Relaxed structures from a DFT study of the I2 stacking fault on (0001) in a random wurtzite Al0.667Sc0.333N alloy

They can include metastable forms and reference structures, such as a clean host or a free molecule. Learned potentials proposed many of the starting structures, and made any amorphous part.

The alloy (Al48N72Sc24), relaxed in r2SCAN:
144
Lattice="9.8047 -5.6607 0 0 11.3215 0 -1.6341 -0.9435 15.2191" pbc="T T T"
Sc 1.677 8.481 0.016
Sc 0.033 0.054 0.13
Al 4.949 8.414 0.135
Al 8.14 -2.863 0.15
Al 3.36 0.02 0.208
Al 6.451 0.013 0.192
Sc 9.662 0 0.245
Al 8.052 2.806 0.201
Sc 1.693 2.884 0.215
Al 3.374 5.649 0.205
Al 4.943 2.826 0.286
Al 6.535 5.641 0.259
N 4.899 -2.997 2.029
N 8.319 -2.926 2.101
N 3.272 0.134 2.141
N 6.444 0.133 2.129
N 8.03 2.748 2.127
N 3.416 5.558 2.131
N 1.631 8.507 2.073
N 0.097 0.143 2.191
N 6.604 5.65 2.22
N 1.691 2.888 2.312
N 4.885 2.854 2.299
N -0.204 5.587 2.404
Sc 6.555 -1.9 2.614
Al 8.263 -4.727 2.732
Al 6.538 3.754 2.746
Sc 1.67 6.558 2.703
Al 4.937 6.557 2.714
Sc -0.063 9.457 2.744
Sc 3.305 -1.876 2.789
Al 1.682 1.014 2.803
Al 4.863 0.98 2.776
Al 8.009 0.975 2.835
Al 0.021 3.695 2.801
Al 3.292 3.799 2.85
N 8.34 -4.806 4.612
N 6.398 -1.873 4.644
N 6.665 3.724 4.625
N 4.815 6.699 4.601
N 4.827 0.794 4.705
N 1.665 0.926 4.713
N 0.102 3.658 4.674
N 1.737 6.721 4.727
N 7.988 1.011 4.801
N 3.175 3.89 4.827
N 0.014 9.426 4.815
N 3.231 -1.892 4.923
Sc 0.032 5.645 5.183
Sc 6.562 5.683 5.208
Sc 8.156 -2.869 5.258
Al 4.888 -2.838 5.296
Al 6.429 -0.079 5.257
Al 0.057 -0.013 5.312
Al 3.208 -0.011 5.316
Al 1.62 2.768 5.319
Sc 4.947 2.807 5.254
Al 8.178 2.884 5.345
Al 3.285 5.803 5.287
Al 1.597 8.5 5.338
N 6.499 -0.236 7.129
N 5.064 -2.915 7.166
N -0.036 0.01 7.229
N 3.099 0.057 7.187
N 3.324 5.927 7.172
N 1.445 8.422 7.197
N 8.168 -2.884 7.313
N 1.499 2.712 7.254
N 8.157 3.007 7.258
N 0.164 5.538 7.314
N 6.566 5.722 7.303
N 5.044 2.909 7.388
Sc 8.145 0.908 7.647
Sc 3.249 -1.965 7.684
Sc 3.208 3.91 7.678
Al 6.561 -1.995 7.835
Al 1.549 0.888 7.838
Sc 4.884 0.851 7.815
Al -0.047 3.691 7.81
Al 1.663 6.652 7.805
Al 4.97 6.657 7.828
Al 0 9.484 7.788
Al 8.188 -4.717 7.862
Al 6.603 3.917 7.866
N 8 0.86 9.688
N -0.17 3.685 9.681
N 1.755 6.736 9.694
N 4.943 6.682 9.726
N 0.165 9.49 9.686
N 8.197 -4.7 9.764
N 3.317 -1.955 9.776
N 6.513 -1.965 9.75
N 1.638 0.764 9.765
N 3.206 4.01 9.753
N 6.598 4 9.77
N 4.877 0.736 9.896
Sc 1.572 2.806 10.242
Sc 4.905 2.875 10.153
Sc 0.011 5.657 10.232
Al 8.12 -2.854 10.341
Al 3.24 -0.158 10.337
Al 6.535 -0.144 10.346
Al -0.031 -0.04 10.313
Sc 8.235 2.842 10.253
Al 3.322 5.835 10.303
Al 6.544 5.803 10.321
Al 1.705 8.525 10.324
Al 4.909 -2.831 10.356
N 3.22 -0.214 12.218
N -0.198 -0.09 12.208
N 6.701 -0.143 12.238
N 4.89 2.846 12.197
N 3.313 5.883 12.194
N 6.505 5.87 12.214
N 4.908 -2.809 12.276
N 8.166 -2.788 12.274
N 8.324 2.738 12.33
N 1.469 2.894 12.3
N 0.037 5.7 12.35
N 1.649 8.481 12.253
Sc 4.917 0.853 12.737
Al 8.122 -4.641 12.787
Sc 1.581 0.874 12.804
Al 8.188 0.9 12.841
Sc 6.571 3.833 12.791
Sc 3.231 3.874 12.817
Al 1.683 6.633 12.811
Al 0.061 9.424 12.805
Al 3.268 -1.975 12.872
Al 6.522 -1.941 12.86
Al -0.05 3.854 12.884
Al 4.915 6.686 12.851
N 8.094 -4.583 14.693
N 0.186 -1.771 14.709
N 1.811 6.498 14.725
N 6.342 -1.97 14.8
N 3.274 -1.949 14.833
N 7.984 0.997 14.759
N 0.075 3.934 14.827
N 4.928 6.551 14.803
N 1.792 0.909 14.894
N 4.847 0.917 14.877
N 3.319 3.737 14.944
N 6.43 3.718 14.902

The alloy (Al48N72Sc24), relaxed in r2SCAN:
144
Lattice="9.8047 -5.6607 0 0 11.3215 0 0 1.8869 15.207" pbc="T T T"
Sc 3.342 -0.01 0.061
Sc 1.614 2.875 0.122
Al 5.023 -2.865 0.178
Al 8.161 -2.871 0.21
Al 6.579 -0.09 0.157
Al 9.745 -0.029 0.18
Al 4.976 2.875 0.228
Al 8.08 2.857 0.234
Sc 3.3 5.704 0.208
Al 9.708 5.65 0.203
Sc 1.504 8.49 0.223
Al 6.566 5.668 0.275
N 6.534 -0.184 2.048
N 3.286 0.008 2.113
N 0.131 5.569 2.13
N 9.686 5.596 2.123
N 5.067 8.369 2.105
N 8.239 -2.863 2.178
N 1.713 2.969 2.189
N 4.899 2.99 2.163
N 8.087 2.986 2.165
N 3.315 5.721 2.308
N 6.521 5.696 2.283
N 1.442 8.421 2.386
Sc 8.177 0.941 2.617
Al 6.578 -1.95 2.707
Al 0.079 3.759 2.731
Al 8.179 6.583 2.739
Sc 3.324 9.376 2.705
Sc 1.591 0.968 2.76
Sc 4.954 0.967 2.794
Al 3.301 3.849 2.807
Al 6.495 3.826 2.785
Al 9.661 3.816 2.836
Al 1.651 6.531 2.803
Al 4.923 6.624 2.842
N 6.454 -1.804 4.598
N 8.027 0.96 4.646
N 0.161 3.677 4.612
N 8.3 6.552 4.618
N 6.458 3.636 4.717
N 3.291 3.761 4.721
N 1.738 6.492 4.679
N 3.379 9.548 4.729
N 1.651 0.937 4.826
N 9.634 3.845 4.801
N 4.806 6.719 4.824
N 4.869 0.941 4.926
Sc 8.195 -2.815 5.218
Sc 9.788 -0.04 5.244
Al 8.066 2.756 5.249
Sc 1.674 8.477 5.189
Al 3.237 0.008 5.338
Al 6.522 -0.012 5.295
Al 1.689 2.819 5.317
Al 4.838 2.823 5.322
Al 3.255 5.602 5.331
Sc 6.579 5.646 5.26
Al 4.922 8.629 5.292
Al 0.009 11.376 5.344
N 8.139 2.593 7.12
N 3.082 -0.067 7.199
N 6.698 -0.087 7.166
N 1.6 2.842 7.233
N 4.73 2.884 7.196
N 4.958 8.759 7.177
N 8.197 -2.771 7.306
N 3.14 5.547 7.278
N -0.001 5.602 7.302
N 9.789 5.838 7.255
N 1.804 8.37 7.314
N 6.675 5.744 7.39
Sc 9.783 3.738 7.639
Sc 4.885 0.864 7.694
Sc 4.851 6.752 7.698
Al 6.603 -1.834 7.833
Al 8.201 0.835 7.825
Al 1.632 0.992 7.786
Sc 6.524 3.681 7.802
Al 1.579 6.526 7.809
Al 3.297 9.488 7.813
Al 3.182 3.714 7.851
Al 0.017 3.77 7.856
Al 8.238 6.746 7.867
N 6.574 -1.81 9.73
N 8.16 0.858 9.736
N 1.788 0.998 9.681
N 9.635 3.683 9.674
N 1.448 6.524 9.68
N 3.384 9.583 9.704
N 4.955 0.872 9.794
N 3.271 3.594 9.795
N 0.024 3.774 9.753
N 8.232 6.823 9.764
N 4.859 6.862 9.782
N 6.523 3.558 9.877
Sc 3.206 5.66 10.202
Sc 6.551 5.693 10.155
Sc 1.644 8.497 10.241
Sc 0.055 11.317 10.248
Al 8.172 -2.698 10.319
Al 9.754 -0.054 10.334
Al 6.566 -0.003 10.35
Al 3.324 0.055 10.336
Al 4.894 2.674 10.336
Al 8.178 2.676 10.339
Al 1.59 2.779 10.317
Al 4.946 8.694 10.329
N 8.12 -2.642 12.207
N 4.882 2.628 12.218
N 1.429 2.724 12.221
N 8.351 2.663 12.23
N 6.55 5.653 12.198
N 3.109 5.781 12.246
N 4.916 8.769 12.235
N 6.597 0.017 12.261
N 3.254 0.054 12.272
N 0.006 5.629 12.261
N 0.117 11.176 12.316
N 1.678 8.544 12.357
Sc 3.222 3.756 12.691
Al 9.734 -1.882 12.831
Al 4.957 0.844 12.812
Al 1.602 0.915 12.836
Sc 6.583 3.67 12.767
Al 1.551 6.677 12.824
Sc 4.892 6.723 12.751
Sc 8.221 6.66 12.805
Al 6.557 -1.796 12.865
Al 8.222 0.87 12.863
Al 0.016 9.357 12.877
Al 3.278 9.55 12.856
N 5.08 0.816 14.724
N 1.509 6.735 14.72
N 9.67 -1.967 14.771
N 6.584 -1.93 14.814
N 8.19 0.871 14.806
N 1.484 1.023 14.754
N 9.591 3.694 14.821
N 3.417 3.888 14.77
N 3.363 9.585 14.795
N 6.533 3.716 14.933
N 5.049 6.595 14.866
N 8.121 6.594 14.906

The alloy (Al48N72Sc24), relaxed in r2SCAN:
144
Lattice="9.8047 -5.6607 0 0 11.3215 0 1.6341 -0.9435 15.2028" pbc="T T T"
Sc 4.961 -2.856 0.045
Al 8.222 -2.902 0.141
Sc 3.283 0.02 0.13
Al 6.61 0.018 0.193
Al 9.702 0.021 0.203
Al 1.587 2.801 0.185
Sc 4.973 2.884 0.216
Al 9.815 5.635 0.248
Al 6.669 5.656 0.227
Al 1.509 8.475 0.177
Al 8.209 2.813 0.269
Sc 3.104 5.685 0.255
N 8.175 -2.992 2.035
N 4.909 -2.831 2.099
N 6.529 0.133 2.132
N 9.7 0.152 2.131
N 1.769 2.736 2.139
N 1.484 8.415 2.102
N 9.886 -5.678 2.206
N 3.356 0.118 2.198
N 6.715 5.559 2.15
N 8.153 2.848 2.281
N 4.963 2.884 2.315
N 3.051 5.591 2.414
Sc 9.82 -1.884 2.623
Al 1.728 0.926 2.739
Al 9.801 3.753 2.737
Sc 4.948 6.536 2.699
Al 8.223 6.562 2.721
Sc 6.577 -1.875 2.797
Al 4.942 1.008 2.802
Al 8.116 0.982 2.774
Al 3.291 3.694 2.803
Al 6.567 3.796 2.849
Al 1.463 6.644 2.835
Sc 3.207 9.438 2.751
N 8.094 -4.62 4.609
N 1.803 0.847 4.618
N 9.929 3.721 4.617
N 9.661 -1.866 4.651
N 8.086 0.797 4.704
N 4.933 0.924 4.717
N 3.379 3.658 4.678
N 5.012 6.716 4.724
N 6.449 3.888 4.827
N 1.446 6.676 4.801
N 3.282 9.42 4.819
N 6.5 -1.889 4.931
Sc 9.832 -5.644 5.215
Sc 1.621 2.792 5.241
Sc 3.302 5.646 5.173
Al 8.156 -2.836 5.305
Al 9.689 -0.073 5.257
Al 3.329 -0.017 5.31
Al 6.475 -0.01 5.329
Al 4.896 2.769 5.325
Sc 8.213 2.807 5.261
Al 6.559 5.802 5.289
Al 1.637 8.545 5.343
Al 4.869 8.495 5.337
N 9.762 -0.233 7.127
N 8.328 -2.913 7.176
N 3.238 0.009 7.224
N 6.371 0.061 7.205
N 6.592 5.93 7.178
N 4.717 8.422 7.195
N 9.83 -5.601 7.306
N 4.776 2.716 7.268
N 1.631 2.772 7.297
N 3.439 5.536 7.305
N 1.616 8.667 7.253
N 8.305 2.914 7.391
Sc 1.614 6.565 7.629
Sc 6.516 -1.962 7.698
Sc 6.481 3.922 7.7
Al 8.237 -4.664 7.837
Al 9.835 -1.994 7.826
Al 3.267 -1.839 7.777
Al 1.655 0.939 7.848
Al 4.814 0.889 7.848
Sc 8.16 0.859 7.83
Al 3.216 3.69 7.801
Al 4.927 6.656 7.809
Al 9.868 3.914 7.863
N 8.211 -4.636 9.74
N 9.795 -1.97 9.737
N 3.426 -1.836 9.668
N 1.666 0.941 9.743
N 3.084 3.677 9.671
N 1.473 6.506 9.661
N 5.009 6.757 9.703
N 6.589 -1.94 9.802
N 4.894 0.772 9.787
N 6.481 4.045 9.79
N 9.866 3.991 9.759
N 8.167 0.753 9.916
Sc 4.838 2.832 10.224
Sc 8.178 2.894 10.184
Sc 3.274 5.642 10.235
Sc 1.694 8.482 10.23
Al 9.824 -5.531 10.311
Al 4.957 -2.771 10.335
Al 8.199 -2.82 10.349
Al 9.83 -0.154 10.342
Al 3.223 -0.065 10.313
Al 6.515 -0.13 10.336
Al 1.582 2.77 10.334
Al 6.572 5.879 10.328
N 9.797 -5.48 12.195
N 3.057 -0.152 12.214
N 10.012 -0.169 12.23
N 6.497 -0.144 12.21
N 8.17 2.881 12.237
N 6.538 5.978 12.239
N 4.895 -2.782 12.272
N 8.22 -2.793 12.264
N 1.621 2.78 12.262
N 4.74 2.954 12.274
N 3.296 5.632 12.348
N 1.763 8.327 12.289
Sc 4.8 0.925 12.708
Sc 8.248 0.859 12.708
Al 8.231 -4.632 12.805
Al 6.582 -1.916 12.79
Al 1.605 0.937 12.841
Sc 9.893 3.825 12.819
Sc 6.497 3.954 12.776
Al 4.842 6.695 12.828
Al 9.849 -1.952 12.874
Al 3.152 3.777 12.879
Al 1.686 6.521 12.88
Al 3.244 9.364 12.86
N 8.359 -4.821 14.715
N 6.701 -1.802 14.7
N 4.729 6.7 14.745
N 9.805 -1.944 14.825
N 1.658 0.882 14.793
N 8.335 0.901 14.839
N 11.387 0.908 14.81
N 4.817 1.064 14.779
N 3.041 3.692 14.82
N 3.144 9.366 14.794
N 9.865 3.728 14.934
N 6.61 3.977 14.914

The alloy (Al48N72Sc24), relaxed in r2SCAN:
144
Lattice="9.8047 -5.6607 0 0 11.3215 0 0 -1.8869 15.2103" pbc="T T T"
Sc 1.571 6.6 0
Sc 3.328 -1.833 0.062
Al 6.601 -1.815 0.12
Sc 1.537 0.893 0.102
Sc 3.321 3.698 0.051
Al 9.658 3.752 0.139
Al 5.043 6.642 0.147
Al 9.761 -1.872 0.178
Al 4.99 0.927 0.238
Al 8.121 0.947 0.215
Al 6.558 3.782 0.233
Al 8.114 6.598 0.16
N 6.546 -1.715 2.023
N 9.639 3.803 2.049
N 5.08 6.609 2.044
N 8.187 -4.867 2.088
N 0.139 3.832 2.133
N 1.51 6.563 2.128
N 3.269 -1.726 2.157
N 1.604 0.925 2.197
N 8.144 0.931 2.159
N 4.915 0.965 2.211
N 3.307 3.61 2.164
N 6.508 3.733 2.205
Sc 8.181 -2.84 2.622
Sc 3.319 5.644 2.64
Al 9.797 -5.717 2.685
Al 6.522 0.027 2.743
Al 1.685 2.784 2.717
Al 8.144 2.803 2.698
Al 6.567 5.621 2.702
Sc 1.562 8.541 2.736
Sc 4.943 -2.768 2.792
Al 9.76 0.01 2.763
Al 3.26 0.072 2.778
Al 4.898 2.811 2.798
N 0.141 -0.113 4.594
N 1.752 2.751 4.63
N 8.287 2.755 4.605
N 6.461 5.747 4.613
N 8.045 -2.826 4.667
N 6.474 -0.142 4.701
N 3.277 0.003 4.712
N 3.377 5.788 4.706
N 9.687 0.032 4.775
N 4.811 2.929 4.825
N 1.642 8.491 4.835
N 4.867 -2.824 4.957
Al 6.524 -3.781 5.313
Al 1.677 -0.957 5.327
Al 8.092 -1.024 5.256
Al 4.831 -0.939 5.329
Sc 0.012 1.845 5.259
Al 3.247 1.838 5.337
Sc 6.572 1.865 5.306
Sc 1.719 4.702 5.275
Sc 8.188 4.716 5.255
Al 4.917 4.861 5.292
Al 0.012 7.582 5.337
Al 3.227 7.56 5.354
N 8.154 -1.174 7.129
N 6.698 -3.854 7.185
N 1.593 -0.932 7.247
N 4.722 -0.873 7.207
N 4.95 4.987 7.193
N 3.074 7.472 7.22
N 0.011 1.832 7.325
N 3.126 1.774 7.28
N 9.783 2.054 7.273
N 8.198 4.782 7.331
N 6.664 1.983 7.421
N 1.822 4.584 7.369
Sc 4.88 -2.902 7.687
Sc 9.795 -0.046 7.666
Sc 4.827 2.979 7.72
Al 8.203 -2.935 7.83
Sc 6.527 -0.09 7.796
Al 6.598 5.721 7.845
Al 1.632 8.541 7.8
Al 3.171 -0.051 7.865
Al 0.02 -0.003 7.878
Al 1.591 2.743 7.86
Al 8.234 2.976 7.883
Al 3.3 5.718 7.858
N 8.157 -2.909 9.74
N 9.658 -0.114 9.693
N 1.471 2.739 9.735
N 6.572 5.749 9.74
N 1.8 8.55 9.709
N 4.95 -2.9 9.796
N 3.256 -0.179 9.809
N 0.025 0.002 9.777
N 4.833 3.081 9.807
N 8.227 3.061 9.776
N 3.373 5.807 9.753
N 6.529 -0.206 9.851
Sc 6.546 1.922 10.151
Sc 0.054 7.542 10.214
Al 9.744 -3.821 10.343
Al 4.901 -1.087 10.315
Al 8.171 -1.09 10.339
Sc 3.213 1.861 10.294
Sc 1.643 4.708 10.314
Al 4.955 4.919 10.335
Al 8.167 4.861 10.333
Al 6.561 -3.76 10.36
Al 1.577 -0.999 10.357
Al 3.336 7.605 10.375
N 4.915 -1.121 12.174
N 8.342 -1.081 12.22
N 6.56 1.895 12.184
N 8.112 4.932 12.221
N 4.95 4.997 12.221
N 0.114 7.394 12.25
N 9.787 -3.788 12.252
N 6.595 -3.714 12.278
N 1.389 -1.081 12.289
N 3.283 7.581 12.347
N 3.146 1.927 12.373
N 1.673 4.712 12.478
Sc 3.225 -0.134 12.735
Al 4.979 -2.852 12.841
Sc 6.585 -0.071 12.785
Sc 8.235 2.901 12.765
Sc 4.919 2.969 12.758
Al 1.586 8.392 12.844
Al 9.704 -5.606 12.854
Al 8.223 -2.852 12.873
Al 9.797 -0.045 12.862
Al 1.546 2.799 12.867
Al 3.325 5.711 12.873
Al 6.56 5.799 12.864
N 5.099 -2.734 14.731
N 1.508 2.7 14.736
N 1.451 8.34 14.725
N 6.584 -5.579 14.788
N 9.616 -5.575 14.771
N 8.202 -2.787 14.799
N 3.384 -0.207 14.786
N 9.586 0.057 14.751
N 5.065 2.916 14.837
N 8.111 2.862 14.842
N 3.444 5.592 14.765
N 6.535 0.028 14.919

The alloy (Al48N72Sc24), relaxed in r2SCAN:
144
Lattice="9.8047 -5.6607 0 0 11.3215 0 1.6341 0.9435 15.2098" pbc="T T T"
Sc 1.491 0.912 0.048
Sc 1.648 6.623 0.042
Sc 3.298 -1.873 0.053
Al 6.632 -1.859 0.126
Al 8.129 0.996 0.139
Sc 3.307 3.734 0.067
Al 9.708 -1.93 0.159
Al 4.996 0.964 0.171
Al 9.71 3.741 0.213
Al 6.579 3.795 0.243
Al 5.019 6.577 0.167
Al 8.095 6.622 0.224
N 6.697 -1.911 2.022
N 8.171 1.095 2.042
N 9.811 -2.046 2.083
N 1.452 0.979 2.126
N 4.918 1.084 2.096
N 4.956 6.449 2.091
N 3.262 3.754 2.179
N 6.543 3.797 2.217
N 9.767 3.755 2.163
N 8.125 6.569 2.187
N 1.797 6.672 2.205
N 3.145 9.408 2.155
Sc 9.824 -0.01 2.628
Sc 4.947 8.464 2.645
Al 8.192 -2.872 2.699
Sc 3.202 0.067 2.743
Al 1.639 2.797 2.686
Al 8.143 2.846 2.745
Al 3.345 5.615 2.706
Al 9.756 5.629 2.71
Sc 6.568 0.036 2.783
Al 4.904 2.88 2.761
Al 6.524 5.64 2.786
Al 1.586 8.509 2.788
N 8.089 -2.742 4.608
N 1.784 2.743 4.601
N 3.415 5.583 4.618
N 9.902 5.586 4.619
N 9.678 0.004 4.674
N 8.104 2.684 4.702
N 4.915 2.816 4.7
N 5.008 8.613 4.708
N 3.276 0.007 4.838
N 6.444 5.761 4.805
N 1.509 8.535 4.796
N 6.496 0 4.95
Sc 9.825 -3.763 5.243
Al 8.156 -0.95 5.312
Al 9.72 1.808 5.262
Al 3.311 1.881 5.331
Al 6.467 1.882 5.329
Sc 1.659 4.694 5.256
Al 4.891 4.658 5.327
Sc 8.196 4.69 5.311
Sc 3.349 7.53 5.271
Al 6.55 7.687 5.29
Al 1.64 10.422 5.34
Al 4.858 -0.933 5.356
N 9.78 1.66 7.136
N 4.706 -1.019 7.22
N 8.328 -1.021 7.184
N 6.358 1.955 7.209
N 6.584 7.814 7.19
N 9.831 -3.704 7.318
N 3.229 1.901 7.251
N 4.763 4.599 7.272
N 1.645 4.667 7.324
N 1.613 10.551 7.27
N 8.292 4.808 7.426
N 3.454 7.413 7.365
Sc 6.512 -0.074 7.692
Sc 6.457 5.807 7.723
Sc 1.622 8.45 7.658
Al 8.232 -2.769 7.838
Al 9.834 -0.104 7.832
Al 3.265 0.052 7.802
Sc 8.158 2.738 7.816
Al 1.652 2.831 7.875
Al 4.808 2.778 7.869
Al 3.227 5.571 7.856
Al 9.867 5.809 7.868
Al 4.933 8.548 7.854
N 8.206 -2.741 9.731
N 9.789 -0.077 9.745
N 3.433 0.059 9.712
N 3.105 5.567 9.729
N 1.487 8.383 9.686
N 5.007 8.64 9.748
N 6.585 -0.068 9.801
N 4.891 2.653 9.817
N 1.656 2.833 9.777
N 6.463 5.909 9.806
N 9.865 5.896 9.752
N 8.163 2.63 9.883
Sc 8.19 4.769 10.149
Sc 1.681 10.377 10.216
Al 9.795 -3.637 10.326
Al 6.531 1.739 10.332
Al 9.816 1.743 10.344
Al 1.573 4.672 10.342
Sc 4.843 4.695 10.302
Sc 3.277 7.538 10.304
Al 6.591 7.749 10.324
Al 4.97 -0.886 10.377
Al 8.194 -0.933 10.367
Al 3.21 1.832 10.357
N 9.733 -3.576 12.208
N 6.542 1.701 12.195
N 9.995 1.756 12.228
N 8.218 4.755 12.181
N 6.588 7.82 12.201
N 8.227 -0.893 12.291
N 3.021 1.751 12.29
N 1.613 4.705 12.251
N 1.746 10.23 12.252
N 4.92 -0.912 12.351
N 4.767 4.769 12.382
N 3.318 7.541 12.463
Sc 4.852 2.709 12.736
Sc 8.225 2.776 12.731
Sc 6.556 5.797 12.749
Al 3.222 -0.099 12.84
Al 1.513 2.879 12.826
Sc 9.885 5.736 12.824
Al 4.97 8.533 12.848
Al 8.185 -2.713 12.87
Al 6.615 -0.031 12.868
Al 9.855 -0.018 12.87
Al 3.166 5.64 12.888
Al 1.657 8.451 12.869
N 11.202 -2.765 14.719
N 5.111 8.405 14.726
N 3.091 11.175 14.721
N 8.187 -2.792 14.799
N 6.733 0.077 14.78
N 9.825 0.055 14.788
N 4.992 2.654 14.784
N 8.18 2.892 14.846
N 11.286 2.895 14.762
N 3.101 5.548 14.774
N 6.715 5.718 14.818
N 9.792 5.7 14.931

The alloy (Al48N72Sc24), relaxed in r2SCAN:
144
Lattice="9.8047 -5.6607 0 0 11.3215 0 -1.6341 0.9435 15.2105" pbc="T T T"
Sc 3.367 -1.865 0.008
Sc 1.616 6.547 0.001
Al 6.597 -1.899 0.145
Sc 1.532 0.955 0.071
Al 5.002 0.979 0.14
Al 8.056 6.64 0.146
Al 9.709 -1.911 0.176
Al 8.182 0.973 0.189
Sc 3.304 3.743 0.172
Al 9.68 3.744 0.161
Al 6.574 3.785 0.234
Al 4.975 6.612 0.225
N 4.907 1.112 2.049
N 7.999 6.654 2.048
N 6.569 -2.035 2.073
N 3.432 -1.888 2.08
N 8.329 0.995 2.14
N -0.02 3.756 2.103
N 1.681 6.442 2.131
N -0.139 9.375 2.089
N 1.587 1.094 2.165
N 6.514 3.765 2.184
N 4.883 6.577 2.193
N 3.275 3.806 2.325
Sc 6.554 -0.007 2.62
Sc 1.669 8.468 2.637
Al 8.184 -2.873 2.665
Al 0.063 5.604 2.688
Al 6.513 5.64 2.699
Al 4.946 8.461 2.702
Sc -0.103 11.351 2.74
Sc 3.287 0.068 2.792
Al 8.125 2.83 2.768
Al 1.609 2.896 2.789
Al 4.894 2.855 2.776
Al 3.262 5.66 2.814
N 8.33 -2.936 4.575
N 4.838 -2.741 4.614
N 0.129 5.564 4.602
N 6.658 5.59 4.607
N 6.42 0.004 4.667
N 4.851 2.682 4.731
N 1.633 2.823 4.72
N 1.733 8.618 4.704
N 8.064 2.858 4.778
N 3.176 5.78 4.842
N 0.002 11.313 4.835
N 3.23 0.006 4.956
Sc 6.567 -3.768 5.248
Sc 8.19 -0.986 5.253
Al 4.892 -0.945 5.31
Al 6.467 1.802 5.267
Al 0.041 1.866 5.329
Al 3.198 1.889 5.336
Al 1.615 4.662 5.334
Sc 4.939 4.698 5.3
Al 8.181 4.747 5.344
Sc 0.09 7.515 5.272
Al 3.285 7.706 5.292
Al 1.59 10.389 5.355
N 6.529 1.658 7.139
N 5.064 -1.017 7.183
N -0.043 1.893 7.249
N 3.09 1.954 7.214
N 3.317 7.832 7.19
N 1.437 10.305 7.221
N 6.566 -3.709 7.325
N 8.182 -1.003 7.32
N 1.491 4.598 7.277
N 8.15 4.882 7.275
N 5.034 4.81 7.411
N 0.192 7.408 7.364
Sc 3.245 -0.074 7.693
Sc 8.169 2.784 7.672
Sc 3.195 5.813 7.69
Al 4.967 -2.766 7.838
Al 6.572 -0.105 7.83
Al -0.004 0.048 7.808
Sc 4.897 2.741 7.8
Al 8.191 -2.835 7.881
Al 1.536 2.774 7.866
Al -0.045 5.568 7.856
Al 6.601 5.805 7.877
Al 1.665 8.552 7.857
N 4.938 -2.742 9.732
N 6.522 -0.078 9.74
N 0.164 0.059 9.718
N 8.028 2.721 9.7
N -0.171 5.566 9.726
N 8.193 -2.831 9.781
N 3.314 -0.066 9.805
N 1.621 2.65 9.813
N 3.201 5.916 9.766
N 6.594 5.89 9.769
N 1.734 8.643 9.751
N 4.899 2.632 9.867
Sc 8.223 4.714 10.229
Sc 4.906 4.768 10.151
Al 6.526 -3.634 10.33
Al 8.105 -0.991 10.343
Al 3.266 1.746 10.324
Al 6.544 1.74 10.342
Sc 1.585 4.701 10.265
Sc 0.011 7.531 10.31
Al 3.318 7.742 10.314
Al 1.701 -0.885 10.385
Al 4.927 -0.933 10.359
Al -0.056 1.833 10.365
N 6.461 -3.568 12.214
N 3.28 1.717 12.189
N 6.721 1.748 12.226
N 4.919 4.75 12.191
N 3.302 7.809 12.19
N 8.14 -0.96 12.25
N 4.958 -0.894 12.275
N -0.242 1.758 12.302
N 8.29 4.573 12.27
N 1.509 4.783 12.328
N 1.653 -0.91 12.37
N 0.041 7.526 12.466
Sc 1.591 2.738 12.723
Al 8.051 -2.779 12.839
Al 4.893 -2.711 12.849
Al 3.362 -0.017 12.847
Sc 4.967 2.772 12.754
Sc 6.601 5.736 12.79
Sc 3.269 5.8 12.791
Al 6.576 -0.025 12.883
Al 8.189 2.783 12.86
Al -0.094 5.612 12.865
Al 1.689 8.523 12.851
Al -0.044 11.235 12.869
N 7.94 -2.758 14.738
N 3.5 0.104 14.747
N 8.02 2.887 14.746
N -0.148 5.481 14.739
N 1.804 8.389 14.731
N 4.87 -2.79 14.763
N 6.538 0.037 14.819
N 1.751 2.702 14.765
N -0.163 11.2 14.769
N 4.958 2.872 14.88
N 3.42 5.736 14.881
N 6.498 5.707 14.88
